Relaxed point defects in Al2HfO5 (Cmcm)

Each is one defect in a periodic cell, named by the atoms that it adds and removes. Nearby atoms may have rearranged, and its site needn't be the most stable one. Unless it was free, the lattice is the bulk crystal's, which may come from another functional.

Co in place of one Al atom (Al19CoHf10O50), loosely relaxed in r2SCAN:
80
Lattice="0 -9.5151 0 0 0 10.2164 -9.086 -4.7576 0" pbc="T T T"
Al -3.676 -8.241 0.435
Al -5.41 -3.483 0.438
Al -7.28 -8.22 0.481
Co 0.001 -8.128 0.539
Al -1.806 -3.463 0.481
O -7.185 -12.46 0.596
O -5.468 -7.709 0.639
O -1.902 -7.702 0.597
O -3.618 -2.951 0.638
O 0 -2.936 0.668
O -7.227 -9.902 1.139
O -3.648 -9.909 1.134
O -5.437 -5.152 1.136
O -1.859 -5.146 1.138
O 0 -0.373 1.224
O 0 -7.34 2.382
Hf -7.261 -11.307 2.521
Hf -1.824 -6.551 2.521
O -5.448 -12.153 2.621
Hf -3.637 -11.302 2.551
O -7.271 -7.379 2.582
O -3.638 -7.394 2.625
Hf -9.084 -6.526 2.615
Hf -5.451 -6.546 2.553
O -1.815 -2.622 2.579
O -7.296 -9.903 3.932
O -3.628 -9.902 3.941
O -5.458 -5.144 3.942
O -1.79 -5.145 3.929
O 0 -0.386 4.03
O -7.32 -12.459 4.458
O -5.449 -7.708 4.475
O -1.765 -7.702 4.457
O -0.001 -2.957 4.484
O -3.638 -2.95 4.473
Al -7.267 -8.207 4.602
Al -3.623 -8.205 4.584
Al -1.82 -3.451 4.602
Al -5.463 -3.448 4.585
Al 0.001 -8.248 4.744
Al -7.282 -10.805 5.558
Al -3.635 -10.817 5.583
Al -5.451 -6.061 5.585
Al -1.804 -6.047 5.555
O -5.477 -11.325 5.731
O -7.258 -6.565 5.737
O -3.608 -6.568 5.731
O -1.829 -1.808 5.736
Al 0 -1.327 5.665
O 0 -6.575 5.805
O -7.268 -9.135 6.245
O -3.62 -9.123 6.235
O -5.466 -4.366 6.236
O -1.819 -4.378 6.245
O -0.001 -9.14 6.355
Hf -7.268 -7.735 7.642
Hf -3.64 -7.729 7.637
O -5.457 -6.892 7.635
Hf -5.448 -2.972 7.639
Hf -1.818 -2.978 7.642
O -3.63 -2.135 7.639
O 0 -2.144 7.557
O -7.264 -11.642 7.745
Hf 0.001 -7.707 7.736
O -1.823 -6.886 7.745
O -3.659 -9.144 9.027
O -5.427 -4.386 9.03
O -7.282 -9.128 9.056
O 0 -9.111 9.13
O -1.806 -4.371 9.055
O -5.41 -11.328 9.557
O -7.29 -6.565 9.568
O -3.677 -6.572 9.557
O -0.001 -6.528 9.63
O -1.796 -1.807 9.568
Al -7.23 -10.829 9.711
Al -3.619 -10.822 9.713
Al -5.467 -6.064 9.715
Al -1.857 -6.072 9.71
Al -0.001 -1.266 9.826

Co in place of one Al atom (Al19CoHf10O50, charge +2, atomic moments summing to 1.9 μB), loosely relaxed in r2SCAN:
80
Lattice="0 -9.5151 0 0 0 10.2164 -9.086 -4.7576 0" pbc="T T T"
Al -7.306 -8.238 0.419
Al -1.781 -3.477 0.436
O -7.319 -12.527 0.543
Al -3.739 -8.234 0.529
Co -0.001 -8.188 0.491
O -1.766 -7.773 0.546
Al -5.351 -3.476 0.526
O -5.546 -7.721 0.638
O -3.546 -2.963 0.636
O -9.081 -7.669 0.705
O -7.294 -9.921 1.092
O -1.793 -5.165 1.099
O -3.594 -9.917 1.161
O -5.499 -5.159 1.16
O -9.081 -5.109 1.154
O -5.478 -12.127 2.332
O -3.608 -7.37 2.328
O 0 -7.376 2.361
Hf -7.266 -11.272 2.513
Hf -1.821 -6.516 2.518
Hf -3.646 -11.302 2.561
Hf -5.439 -6.545 2.561
Hf -0.002 -1.799 2.65
O -7.266 -7.359 2.705
O -1.82 -2.611 2.681
O -7.262 -9.889 3.908
O -1.824 -5.133 3.913
O -3.662 -9.895 3.965
O -5.419 -5.137 3.964
O -0.004 -0.372 4.008
O -7.291 -12.445 4.432
O -1.795 -7.687 4.434
O -5.372 -7.697 4.463
O -3.709 -2.939 4.462
O -0.004 -2.938 4.502
Al -7.24 -8.176 4.571
Al -1.846 -3.421 4.577
Al -3.606 -8.247 4.702
Al 0.001 -8.24 4.702
Al -5.479 -3.489 4.7
Al -7.257 -10.775 5.531
Al -1.828 -6.019 5.537
Al -3.667 -10.823 5.591
Al -5.418 -6.066 5.59
O -7.232 -6.564 5.73
O -1.857 -1.807 5.734
Al -0.003 -1.321 5.654
O -5.492 -11.344 5.785
O -3.593 -6.586 5.787
O 0.001 -6.566 5.782
O -7.248 -9.117 6.215
O -1.838 -4.359 6.221
O -3.614 -9.151 6.304
O -0.001 -9.128 6.339
O -5.474 -4.395 6.301
Hf -7.264 -7.715 7.611
Hf -1.822 -2.958 7.619
O 0 -2.093 7.587
Hf -3.64 -7.747 7.705
Hf -0.001 -7.655 7.65
O -5.442 -6.896 7.721
Hf -5.444 -2.992 7.704
O -3.643 -2.138 7.727
O -7.265 -11.637 7.807
O -1.821 -6.875 7.804
O -7.328 -9.123 9.012
O -1.76 -4.362 9.023
O -3.681 -9.143 9.095
O 0.001 -9.088 9.128
O -5.401 -4.385 9.093
O -7.313 -6.556 9.545
O -5.443 -11.359 9.649
Al -7.236 -10.807 9.649
O -0.002 -6.56 9.611
O -1.771 -1.798 9.555
Al -3.603 -10.835 9.731
O -3.645 -6.604 9.651
Al -9.085 -6.079 9.739
Al -5.483 -6.076 9.728
Al -1.852 -6.047 9.653

Co in place of one Al atom (Al19CoHf10O50, charge +4, atomic moments summing to 3.7 μB), loosely relaxed in r2SCAN:
80
Lattice="0 -9.5151 0 0 0 10.2164 -9.086 -4.7576 0" pbc="T T T"
Al -7.319 -8.232 0.421
Al -1.77 -3.474 0.428
O -7.31 -12.526 0.544
Al -3.744 -8.228 0.543
Co -0.001 -8.173 0.512
O -1.771 -7.773 0.546
Al -5.343 -3.474 0.538
O -5.553 -7.723 0.642
O -3.537 -2.967 0.646
O 0 -2.895 0.705
O -7.292 -9.923 1.084
O -1.793 -5.169 1.088
O -9.08 -5.081 1.143
O -3.596 -9.912 1.167
O -5.498 -5.158 1.162
O -5.473 -12.135 2.343
O -3.614 -7.375 2.33
O -0.002 -7.374 2.292
Hf -7.261 -11.278 2.516
Hf -1.828 -6.521 2.522
Hf -3.639 -11.315 2.565
Hf -5.445 -6.557 2.561
Hf 0 -1.805 2.646
O -7.266 -7.372 2.705
O -1.818 -2.618 2.702
O -7.262 -9.884 3.899
O -1.822 -5.129 3.906
O -3.665 -9.895 3.968
O -5.413 -5.139 3.962
O -0.001 -0.371 3.997
O -7.31 -12.443 4.414
O -1.778 -7.684 4.419
O -5.361 -7.697 4.463
O -3.724 -2.934 4.47
O -0.002 -2.931 4.504
Al -7.235 -8.173 4.556
Al -1.848 -3.416 4.56
Al -3.582 -8.243 4.699
Al 0 -8.248 4.721
Al -5.505 -3.486 4.69
Al -7.273 -10.767 5.518
Al -1.814 -6.009 5.529
Al -3.686 -10.836 5.633
Al -5.403 -6.074 5.616
O -7.222 -6.562 5.723
O -1.86 -1.8 5.725
Al -0.001 -1.325 5.666
O -9.085 -11.324 5.792
O -5.517 -11.349 5.792
O -3.573 -6.594 5.794
O -7.249 -9.11 6.209
O -1.841 -4.349 6.213
O -3.62 -9.155 6.307
O -0.001 -9.133 6.339
O -5.473 -4.398 6.298
Hf -7.267 -7.712 7.613
Hf -1.819 -2.955 7.617
O 0 -2.083 7.594
Hf -3.633 -7.74 7.706
Hf -0.001 -7.669 7.652
O -5.438 -6.89 7.715
Hf -5.45 -2.99 7.703
O -3.647 -2.126 7.703
O -7.271 -11.643 7.85
O -1.813 -6.875 7.84
O -7.332 -9.122 9.01
O -1.757 -4.361 9.016
O -3.678 -9.149 9.1
O 0 -9.085 9.131
O -5.398 -4.393 9.098
O -7.313 -6.555 9.542
O -1.776 -1.797 9.55
Al -7.213 -10.805 9.635
Al -1.873 -6.046 9.636
O -5.427 -11.366 9.656
Al -3.597 -10.845 9.714
O -3.656 -6.61 9.657
O -0.001 -6.569 9.669
Al -5.493 -6.088 9.707
Al 0 -1.324 9.7

Co in place of one Al atom (Al19CoHf10O50, charge -2, atomic moments summing to 2 μB), loosely relaxed in r2SCAN:
80
Lattice="0 -9.5151 0 0 0 10.2164 -9.086 -4.7576 0" pbc="T T T"
Al -7.286 -8.236 0.445
Al -3.7 -8.229 0.394
Al -5.384 -3.474 0.39
Al -1.8 -3.476 0.456
O -7.059 -12.381 0.624
O -5.47 -7.7 0.64
O -2.025 -7.62 0.632
O -3.618 -2.941 0.644
O -9.085 -7.736 0.663
Co -9.084 -12.756 0.816
O -7.258 -9.892 1.13
O -3.664 -9.9 1.121
O -5.423 -5.146 1.115
O -1.828 -5.133 1.139
O 0.001 -0.46 1.267
Hf -7.297 -11.365 2.487
Hf -1.793 -6.605 2.496
Hf -3.644 -11.291 2.559
O -7.249 -7.397 2.631
Hf -5.445 -6.533 2.554
O -1.838 -2.641 2.621
Hf 0 -1.818 2.618
O -5.435 -12.127 2.717
O -3.654 -7.37 2.717
O -0.002 -7.385 2.915
O -7.259 -9.921 3.91
O -3.632 -9.895 3.942
O -1.829 -5.165 3.92
O -5.453 -5.136 3.936
O -0.001 -0.419 4.007
O -7.241 -12.482 4.532
O -5.458 -7.706 4.488
O -1.846 -7.724 4.538
O -0.001 -2.996 4.505
O -3.627 -2.949 4.489
Al -7.263 -8.229 4.572
Al -3.642 -8.188 4.581
Al 0 -8.211 4.645
Al -1.823 -3.474 4.581
Al -5.446 -3.429 4.578
Al -7.282 -10.829 5.53
Al -1.804 -6.076 5.544
Al -3.625 -10.807 5.587
Al -5.461 -6.046 5.578
Al 0 -1.311 5.648
O -7.252 -6.558 5.719
O -1.831 -1.801 5.719
O -9.083 -11.311 5.772
O -5.444 -11.296 5.754
O -3.649 -6.538 5.756
O -7.248 -9.147 6.228
O -3.659 -9.117 6.237
O -5.433 -4.359 6.233
O -1.837 -4.391 6.235
O -9.084 -13.875 6.271
O 0 -2.195 7.469
Hf -7.28 -7.749 7.613
Hf -3.643 -7.7 7.617
O -5.483 -6.879 7.639
Hf -1.807 -2.991 7.618
Hf -5.439 -2.942 7.615
O -3.602 -2.119 7.619
O -7.254 -11.676 7.72
O -1.832 -6.915 7.7
Hf -0.002 -7.762 7.757
O -0.003 -9.211 8.994
O -7.221 -9.129 9.032
O -3.651 -9.133 9.009
O -5.429 -4.377 9.005
O -1.868 -4.369 9.04
O -5.373 -11.305 9.491
O -3.707 -6.548 9.493
O -0.003 -6.426 9.496
O -7.3 -6.582 9.567
O -1.789 -1.824 9.57
Al -7.262 -10.841 9.699
Al -3.604 -10.808 9.694
Al -5.481 -6.054 9.684
Al -1.825 -6.079 9.709
Al 0 -1.215 9.865

Co in place of one Al atom (Al19CoHf10O50, charge -4), loosely relaxed in r2SCAN:
80
Lattice="0 -9.5151 0 0 0 10.2164 -9.086 -4.7576 0" pbc="T T T"
Al -3.725 -8.304 0.336
Al -5.421 -3.491 0.387
Al -1.848 -3.548 0.382
Al -7.239 -8.159 0.584
O -0.058 -3.007 0.552
O -5.37 -7.68 0.736
O -3.655 -3.001 0.722
O -7.023 -12.305 0.779
O -2.179 -7.809 1.026
O -0.316 -0.46 0.991
O -3.778 -9.964 1.13
O -1.735 -5.211 1.091
O -5.377 -5.13 1.141
O -7.28 -9.834 1.271
O -7.305 -7.26 2.301
Hf -0.037 -1.679 2.429
Hf -7.254 -11.338 2.609
Hf -3.622 -11.284 2.606
Hf -1.822 -6.599 2.577
Hf -5.476 -6.496 2.592
O -1.801 -2.597 2.687
O -5.391 -12.102 2.862
O -9.069 -12.03 2.871
O -3.711 -7.235 2.965
O -9.008 -5.08 3.864
O -1.84 -5.101 3.923
O -7.221 -9.897 4.024
O -3.605 -9.863 3.965
O -5.536 -5.115 3.985
O -8.995 -7.668 4.434
O -7.22 -12.479 4.531
O -5.608 -7.69 4.519
O -1.829 -7.702 4.51
O -3.55 -2.923 4.546
Al -9.075 -12.858 4.608
Al -3.651 -8.135 4.631
Al -5.412 -3.404 4.613
Al -1.743 -3.417 4.556
Al -7.307 -8.278 4.777
Al -9.035 -5.943 5.48
O -9.064 -11.246 5.648
Al -3.579 -10.807 5.639
Al -5.474 -6.07 5.645
Al -1.8 -6.042 5.571
O -5.4 -11.286 5.726
Al -7.268 -10.886 5.664
O -3.701 -6.548 5.705
O -1.692 -1.755 5.747
O -7.318 -6.532 5.897
O -3.597 -9.106 6.249
O -0.024 -9.063 6.177
O -5.387 -4.376 6.247
O -1.734 -4.315 6.181
O -7.279 -9.165 6.369
O -1.808 -6.694 7.284
O -7.246 -11.758 7.402
O -3.603 -2.14 7.476
Hf -5.45 -2.962 7.601
Hf -1.803 -3.005 7.621
Hf -3.443 -7.751 7.706
Hf -0.088 -7.702 7.747
O -5.383 -6.908 7.681
Hf -7.176 -7.768 7.771
O -9.052 -7.092 7.94
O -8.906 -14.094 8.813
O -3.994 -9.215 8.999
O -5.423 -4.404 9.02
O -1.959 -4.434 8.993
O -7.007 -9.108 9.192
O -8.908 -10.945 9.283
O -5.414 -11.396 9.462
O -3.616 -6.589 9.528
O -1.947 -1.896 9.529
Al -0.004 -1.375 9.645
Al -3.679 -10.823 9.721
O -7.193 -6.585 9.662
Al -1.663 -6.158 9.668
Al -5.389 -6.08 9.711
Al -7.236 -10.782 9.891
Co -1.163 -8.526 9.868

Co in place of one Al atom (Al19CoHf10O50, charge -3, atomic moments summing to 1.1 μB), loosely relaxed in r2SCAN:
80
Lattice="0 -9.5151 0 0 0 10.2164 -9.086 -4.7576 0" pbc="T T T"
Al -3.744 -8.29 0.386
Al -5.42 -3.482 0.385
Al -1.845 -3.536 0.4
O -0.05 -3.025 0.546
Al -7.243 -8.167 0.578
O -7.032 -12.304 0.748
O -5.381 -7.672 0.714
O -3.655 -2.983 0.706
O -2.161 -7.859 1.044
O -0.215 -0.491 1.021
O -3.806 -9.957 1.139
O -1.744 -5.221 1.082
O -5.374 -5.126 1.135
O -7.286 -9.842 1.254
O -7.297 -7.295 2.317
Hf -0.026 -1.722 2.459
Hf -7.262 -11.342 2.593
Hf -3.63 -11.291 2.61
Hf -1.827 -6.588 2.582
Hf -5.486 -6.491 2.586
O -1.811 -2.62 2.663
O -5.402 -12.109 2.846
O -9.081 -12.034 2.871
O -3.718 -7.247 2.934
O -9.023 -5.093 3.872
O -1.849 -5.112 3.937
O -7.234 -9.906 4.014
O -3.604 -9.866 3.969
O -5.546 -5.11 3.973
O -9.01 -7.684 4.443
O -7.234 -12.48 4.531
O -5.608 -7.688 4.511
O -1.845 -7.699 4.523
O -3.559 -2.925 4.541
Al -3.667 -8.141 4.613
Al 0 -8.115 4.6
Al -5.423 -3.399 4.606
Al -1.757 -3.428 4.567
Al -7.31 -8.285 4.759
Al -9.045 -5.954 5.484
Al -7.267 -10.884 5.649
Al -3.588 -10.807 5.635
Al -5.5 -6.053 5.612
Al -1.811 -6.052 5.584
O -9.075 -11.262 5.683
O -5.406 -11.288 5.722
O -3.722 -6.547 5.713
O -1.702 -1.759 5.748
O -7.324 -6.533 5.885
O -0.039 -9.071 6.186
O -5.399 -4.374 6.241
O -1.75 -4.33 6.202
O -3.633 -9.101 6.252
O -7.283 -9.166 6.358
O -1.834 -6.75 7.321
O -7.24 -11.752 7.413
O -3.602 -2.125 7.477
Hf -5.435 -2.96 7.597
Hf -1.81 -2.988 7.62
Hf -3.546 -7.704 7.656
Hf -0.048 -7.689 7.703
O -5.407 -6.89 7.688
Hf -7.199 -7.768 7.755
O -9.057 -7.066 7.929
O -8.909 -14.069 8.822
O -3.773 -9.187 9.02
O -5.411 -4.398 9.017
O -1.974 -4.406 8.997
O -6.991 -9.106 9.175
O -8.922 -10.938 9.259
O -5.401 -11.364 9.448
O -3.593 -6.607 9.53
O -1.922 -1.866 9.542
Al -1.671 -6.108 9.637
Al -3.665 -10.833 9.738
O -7.195 -6.584 9.651
Al -9.065 -6.146 9.658
Al -5.392 -6.071 9.717
Al -7.233 -10.778 9.871
Co -0.987 -8.502 10.015

Co in place of one Al atom (Al19CoHf10O50, charge -1, atomic moments summing to 2.9 μB), loosely relaxed in r2SCAN:
80
Lattice="0 -9.5151 0 0 0 10.2164 -9.086 -4.7576 0" pbc="T T T"
Al -3.667 -8.22 0.42
Al -5.421 -3.462 0.421
Al -7.266 -8.232 0.474
Co -0.001 -8.218 0.518
Al -1.819 -3.473 0.478
O -9.084 -7.755 0.627
O -7.143 -12.381 0.659
O -5.447 -7.7 0.657
O -1.944 -7.623 0.66
O -3.641 -2.943 0.656
O -7.266 -9.898 1.15
O -3.641 -9.893 1.138
O -5.448 -5.135 1.138
O -9.083 -5.259 1.183
O -1.82 -5.14 1.151
Hf -7.265 -11.314 2.544
Hf -1.823 -6.556 2.545
Hf -3.628 -11.289 2.562
O -7.258 -7.405 2.585
Hf -5.458 -6.531 2.564
O -1.829 -2.647 2.574
Hf -0.001 -1.831 2.589
O -5.433 -12.12 2.701
O -3.654 -7.362 2.701
O -0.001 -7.357 2.765
O -7.257 -9.899 3.941
O -3.624 -9.891 3.95
O -1.829 -5.141 3.943
O -5.461 -5.133 3.951
O -0.001 -0.407 3.959
O -7.257 -12.461 4.509
O -5.464 -7.697 4.494
O -1.829 -7.704 4.508
O -0.001 -2.978 4.493
O -3.621 -2.94 4.492
Al -7.266 -8.214 4.612
Al -3.64 -8.188 4.591
Al 0 -8.201 4.597
Al -1.821 -3.458 4.616
Al -5.446 -3.43 4.591
Al -7.278 -10.821 5.566
Al -3.625 -10.805 5.596
Al -1.808 -6.064 5.567
Al -5.46 -6.047 5.597
Al -0.001 -1.295 5.62
O -7.27 -6.558 5.734
O -1.817 -1.801 5.736
O -5.449 -11.301 5.753
O -3.636 -6.544 5.753
O 0 -6.548 5.769
O -3.645 -9.115 6.243
O 0 -9.109 6.233
O -5.44 -4.356 6.244
O -7.26 -9.139 6.252
O -1.827 -4.383 6.254
Hf -7.27 -7.742 7.641
Hf -3.643 -7.71 7.631
O -5.47 -6.874 7.622
Hf -5.442 -2.951 7.631
Hf -1.816 -2.985 7.643
O 0 -2.172 7.577
O -3.615 -2.115 7.627
O -7.256 -11.667 7.71
Hf 0 -7.749 7.697
O -1.829 -6.909 7.709
O -0.001 -9.237 8.953
O -3.636 -9.131 9.031
O -5.451 -4.374 9.031
O -7.212 -9.129 9.052
O -1.874 -4.371 9.055
O -5.403 -11.313 9.529
O -3.685 -6.556 9.529
O -0.001 -6.463 9.493
O -7.271 -6.589 9.574
O -1.815 -1.832 9.576
Al -7.265 -10.828 9.706
Al -3.62 -10.81 9.714
Al -5.467 -6.052 9.715
Al -1.822 -6.071 9.707
Al 0 -1.313 9.769

Co in place of one Al atom (Al19CoHf10O50, charge +1, atomic moments summing to 1 μB), loosely relaxed in r2SCAN:
80
Lattice="0 -9.5151 0 0 0 10.2164 -9.086 -4.7576 0" pbc="T T T"
Al -7.298 -8.238 0.424
Al -1.788 -3.48 0.429
Al -3.698 -8.222 0.515
Co -0.001 -8.174 0.51
Al -5.39 -3.464 0.516
O -7.268 -12.469 0.566
O -5.526 -7.716 0.638
O -1.819 -7.712 0.569
O -3.562 -2.959 0.636
O -9.084 -7.68 0.705
O -7.274 -9.908 1.11
O -1.813 -5.152 1.111
O -3.601 -9.912 1.151
O -5.487 -5.154 1.154
O -9.082 -5.118 1.189
O -5.462 -12.139 2.407
O -3.626 -7.382 2.408
O 0 -7.382 2.379
Hf -7.269 -11.293 2.503
Hf -1.817 -6.538 2.504
Hf -3.641 -11.3 2.55
Hf -9.085 -6.54 2.638
Hf -5.446 -6.542 2.554
O -7.268 -7.363 2.695
O -1.818 -2.607 2.685
O -7.27 -9.896 3.91
O -1.816 -5.139 3.909
O -3.659 -9.893 3.955
O -5.425 -5.136 3.959
O -0.002 -0.378 4.02
O -7.292 -12.451 4.44
O -1.793 -7.693 4.438
O -5.391 -7.698 4.468
O -3.694 -2.94 4.464
O -0.002 -2.942 4.504
Al -7.247 -8.185 4.569
Al -1.84 -3.429 4.571
Al -3.613 -8.233 4.669
Al 0 -8.242 4.711
Al -5.472 -3.476 4.671
Al -7.266 -10.785 5.532
Al -1.82 -6.027 5.53
Al -3.659 -10.818 5.581
Al -5.427 -6.062 5.587
O -7.231 -6.564 5.728
O -1.858 -1.807 5.73
Al -0.001 -1.329 5.66
O -5.486 -11.334 5.772
O -3.597 -6.577 5.772
O -0.001 -6.574 5.785
O -7.248 -9.124 6.218
O -1.84 -4.366 6.219
O -3.619 -9.142 6.284
O -0.002 -9.134 6.34
O -5.466 -4.384 6.285
O -0.001 -2.123 7.543
Hf -7.272 -7.729 7.617
Hf -1.814 -2.973 7.62
Hf -3.639 -7.738 7.692
Hf 0 -7.684 7.688
O -5.452 -6.896 7.701
Hf -5.447 -2.981 7.693
O -3.633 -2.139 7.715
O -7.264 -11.641 7.788
O -1.821 -6.884 7.791
O -7.318 -9.136 9.02
O -1.768 -4.379 9.022
O -3.665 -9.134 9.079
O -0.001 -9.099 9.131
O -5.422 -4.377 9.08
O -7.316 -6.569 9.549
O -5.42 -11.337 9.62
O -3.668 -6.58 9.619
O -0.001 -6.567 9.615
O -1.767 -1.811 9.554
Al -7.235 -10.831 9.675
Al -3.604 -10.827 9.718
Al -5.482 -6.067 9.723
Al -1.852 -6.074 9.675
Al -9.085 -6.051 9.791

Co in place of one Al atom (Al19CoHf10O50, charge +3, atomic moments summing to 2.8 μB), loosely relaxed in r2SCAN:
80
Lattice="0 -9.5151 0 0 0 10.2164 -9.086 -4.7576 0" pbc="T T T"
Al -7.311 -8.233 0.422
Al -1.77 -3.472 0.428
O -7.317 -12.527 0.545
Al -3.753 -8.237 0.53
Co -0.001 -8.175 0.507
O -1.771 -7.773 0.549
Al -5.34 -3.478 0.529
O -5.554 -7.721 0.638
O -3.536 -2.97 0.638
O -9.082 -7.656 0.708
O -7.291 -9.922 1.087
O -1.792 -5.166 1.09
O -3.59 -9.92 1.163
O -5.505 -5.158 1.162
O -9.078 -5.089 1.153
O -5.473 -12.126 2.33
O -3.612 -7.369 2.324
O 0 -7.372 2.306
Hf -7.262 -11.275 2.512
Hf -1.823 -6.524 2.52
Hf -3.642 -11.304 2.565
Hf -5.444 -6.545 2.563
O -7.267 -7.367 2.708
O -1.819 -2.615 2.695
Hf 0.001 -1.804 2.651
O -7.26 -9.887 3.903
O -1.828 -5.13 3.905
O -3.662 -9.896 3.969
O -5.418 -5.138 3.966
O 0 -0.372 4.003
O -7.303 -12.442 4.42
O -1.785 -7.685 4.422
O -5.365 -7.696 4.463
O -3.72 -2.938 4.467
O -0.001 -2.939 4.503
Al -7.228 -8.174 4.564
Al -1.854 -3.418 4.569
Al -3.602 -8.248 4.704
Al 0 -8.247 4.715
Al -5.489 -3.491 4.698
Al -7.266 -10.772 5.523
Al -1.823 -6.015 5.529
Al -3.674 -10.825 5.605
Al -5.41 -6.066 5.595
O -7.226 -6.567 5.725
O -1.86 -1.809 5.727
Al -0.002 -1.329 5.666
O -5.506 -11.345 5.789
O -3.581 -6.589 5.792
O 0 -6.569 5.79
O -7.245 -9.117 6.213
O -1.84 -4.358 6.215
O -3.611 -9.153 6.306
O -0.003 -9.132 6.339
O -5.481 -4.395 6.302
Hf -7.263 -7.712 7.61
Hf -1.823 -2.956 7.614
O 0 -2.092 7.57
Hf -3.634 -7.748 7.706
Hf 0 -7.665 7.655
O -5.438 -6.895 7.722
Hf -5.45 -2.994 7.706
O -3.647 -2.137 7.724
O -7.271 -11.64 7.839
O -1.815 -6.877 7.831
O -7.338 -9.121 9.012
O -1.753 -4.363 9.019
O -3.685 -9.142 9.098
O -0.004 -9.087 9.131
O -5.393 -4.384 9.096
O -7.317 -6.551 9.54
O -1.768 -1.797 9.547
Al -7.216 -10.805 9.64
Al -1.873 -6.049 9.639
O -5.432 -11.359 9.657
Al -3.598 -10.836 9.719
O -3.653 -6.604 9.656
O -0.003 -6.566 9.654
Al -5.487 -6.076 9.724
Al 0 -1.319 9.726
